Relaxed structures: Sn5Te7

The amount of Sb in Sn5Te7 was varied, by putting it in place of one Sn atom (site 3 of 3) in cells of 48 and 12 atoms. In each cell the atoms and the lattice relaxed.

Sn5Te7 (P-3m1), relaxed in rVV10 (our DFT code):
{"group": "P-3m1", "cell": {"a": 4.447, "c": 23.415}, "sites": [["Sn", "1a", 0, 0, 0], ["Sn", "2d", "1/3", "2/3", 0.1661], ["Sn", "2d", "1/3", "2/3", 0.4164], ["Te", "1b", 0, 0, 0.5], ["Te", "2c", 0, 0, 0.2359], ["Te", "2d", "1/3", "2/3", 0.6541], ["Te", "2d", "1/3", "2/3", 0.9225]]}

Sn5Te7 (P-3m1), relaxed in LDA (GPAW):
{"group": "P-3m1", "cell": {"a": 4.296, "c": 22.283}, "sites": [["Sn", "1a", 0, 0, 0], ["Sn", "2d", "1/3", "2/3", 0.1659], ["Sn", "2d", "1/3", "2/3", 0.4168], ["Te", "1b", 0, 0, 0.5], ["Te", "2c", 0, 0, 0.2377], ["Te", "2d", "1/3", "2/3", 0.6553], ["Te", "2d", "1/3", "2/3", 0.9217]]}

Sb substituting for Sn (site 3 of 3) in Sn5Te7 (P-3m1), 5% Sb, relaxed in r2SCAN+rVV10 (our DFT code):
{"group": "P3m1", "cell": {"a": 8.623, "c": 23.716}, "sites": [["Sb", "1a", 0, 0, 0.4161], ["Sn", "1a", 0, 0, 0.1603], ["Sn", "1b", "1/3", "2/3", 0.0001], ["Sn", "1c", "2/3", "1/3", 0.5819], ["Sn", "1c", "2/3", "1/3", 0.8401], ["Sn", "3d", 0.167, 0.3339, 0.8401], ["Sn", "3d", 0.1671, 0.3341, 0.5814], ["Sn", "3d", 0.3329, 0.1665, 0.9999], ["Sn", "3d", 0.5004, 0.0007, 0.16], ["Sn", "3d", 0.5004, 0.0008, 0.4199], ["Te", "1a", 0, 0, 0.649], ["Te", "1a", 0, 0, 0.9245], ["Te", "1b", "1/3", "2/3", 0.2271], ["Te", "1b", "1/3", "2/3", 0.5006], ["Te", "1b", "1/3", "2/3", 0.7724], ["Te", "1c", "2/3", "1/3", 0.0741], ["Te", "1c", "2/3", "1/3", 0.3516], ["Te", "3d", 0.0021, 0.501, 0.6503], ["Te", "3d", 0.1666, 0.3332, 0.0745], ["Te", "3d", 0.1692, 0.3384, 0.3493], ["Te", "3d", 0.3313, 0.1656, 0.5001], ["Te", "3d", 0.3332, 0.1666, 0.7726], ["Te", "3d", 0.3337, 0.1668, 0.2278], ["Te", "3d", 0.5001, 0.0001, 0.9249]]}

Sb substituting for Sn (site 3 of 3) in Sn5Te7 (P-3m1), 5% Sb, relaxed in rVV10 (our DFT code):
{"group": "P3m1", "cell": {"a": 8.89, "c": 23.462}, "sites": [["Sb", "1a", 0, 0, 0.4144], ["Sn", "1a", 0, 0, 0.1661], ["Sn", "1b", "1/3", "2/3", 0.0002], ["Sn", "1c", "2/3", "1/3", 0.5835], ["Sn", "1c", "2/3", "1/3", 0.8342], ["Sn", "3d", 0.1669, 0.3338, 0.5842], ["Sn", "3d", 0.167, 0.3341, 0.8344], ["Sn", "3d", 0.333, 0.1665, 0], ["Sn", "3d", 0.5002, 0.0005, 0.1658], ["Sn", "3d", 0.5005, 0.001, 0.4171], ["Te", "1a", 0, 0, 0.6544], ["Te", "1a", 0, 0, 0.9219], ["Te", "1b", "1/3", "2/3", 0.2347], ["Te", "1b", "1/3", "2/3", 0.5006], ["Te", "1b", "1/3", "2/3", 0.7644], ["Te", "1c", "2/3", "1/3", 0.0762], ["Te", "1c", "2/3", "1/3", 0.3466], ["Te", "3d", 0.1665, 0.3331, 0.0772], ["Te", "3d", 0.1671, 0.3343, 0.345], ["Te", "3d", 0.3322, 0.1661, 0.4999], ["Te", "3d", 0.3332, 0.1666, 0.7646], ["Te", "3d", 0.3336, 0.1668, 0.2357], ["Te", "3d", 0.5001, 0.0002, 0.6546], ["Te", "3d", 0.5002, 0.0004, 0.9225]]}

Sb substituting for Sn (site 3 of 3) in Sn5Te7 (P-3m1), 5% Sb, relaxed in LDA (CP2K):
{"group": "P3m1", "cell": {"a": 8.594, "c": 22.782}, "sites": [["Sb", "1a", 0, 0, 0.4157], ["Sn", "1a", 0, 0, 0.1644], ["Sn", "1b", "1/3", "2/3", 0.0003], ["Sn", "1c", "2/3", "1/3", 0.5829], ["Sn", "1c", "2/3", "1/3", 0.836], ["Sn", "3d", 0.1669, 0.3337, 0.583], ["Sn", "3d", 0.167, 0.3339, 0.8361], ["Sn", "3d", 0.3331, 0.1665, 0.0001], ["Sn", "3d", 0.5002, 0.0003, 0.4174], ["Sn", "3d", 0.5002, 0.0004, 0.1642], ["Te", "1a", 0, 0, 0.6535], ["Te", "1a", 0, 0, 0.9227], ["Te", "1b", "1/3", "2/3", 0.2341], ["Te", "1b", "1/3", "2/3", 0.5002], ["Te", "1b", "1/3", "2/3", 0.7658], ["Te", "1c", "2/3", "1/3", 0.0766], ["Te", "1c", "2/3", "1/3", 0.3468], ["Te", "3d", 0.0004, 0.5002, 0.654], ["Te", "3d", 0.1666, 0.3331, 0.0771], ["Te", "3d", 0.1684, 0.3367, 0.3449], ["Te", "3d", 0.3333, 0.1666, 0.766], ["Te", "3d", 0.3336, 0.1668, 0.5], ["Te", "3d", 0.3336, 0.1668, 0.2345], ["Te", "3d", 0.5001, 0.0003, 0.923]]}

Sb substituting for Sn (site 3 of 3) in Sn5Te7 (P-3m1), 20% Sb, relaxed in r2SCAN+rVV10 (our DFT code):
12
Lattice="4.3112 0 0 -2.1556 3.7336 0 0 0 23.7705" pbc="T T T"
Sn 0 0 0.014
Te 2.156 1.245 1.764
Sn 0 2.489 3.821
Te 0 0 5.424
Te 2.156 1.245 8.231
Sb 0 2.489 9.93
Te 0 0 11.867
Sn 2.156 1.245 13.85
Te 0 2.489 15.477
Te 0 0 18.388
Sn 2.156 1.245 19.989
Te 0 2.489 21.983

Sb substituting for Sn (site 3 of 3) in Sn5Te7 (P-3m1), 20% Sb, relaxed in rVV10 (our DFT code):
12
Lattice="4.4292 0 0 -2.2146 3.8358 0 0 0 23.7105" pbc="T T T"
Sn 0 0 0.007
Te 2.215 1.279 1.8
Sn 0 2.557 3.922
Te 0 0 5.558
Te 2.215 1.279 8.15
Sb 0 2.557 9.874
Te 0 0 11.832
Sn 2.215 1.279 13.875
Te 0 2.557 15.542
Te 0 0 18.172
Sn 2.215 1.279 19.81
Te 0 2.557 21.865

Sb substituting for Sn (site 3 of 3) in Sn5Te7 (P-3m1), 20% Sb, relaxed in LDA (GPAW):
12
Lattice="4.2703 0 0 -2.1351 3.6981 0 0 0 22.6785" pbc="T T T"
Sn 0 0 0.011
Te 2.135 1.233 1.76
Sn 0 2.465 3.729
Te 0 0 5.341
Te 2.135 1.233 7.735
Sb 0 2.465 9.436
Te 0 0 11.325
Sn 2.135 1.233 13.253
Te 0 2.465 14.887
Te 0 0 17.367
Sn 2.135 1.233 18.969
Te 0 2.465 20.918
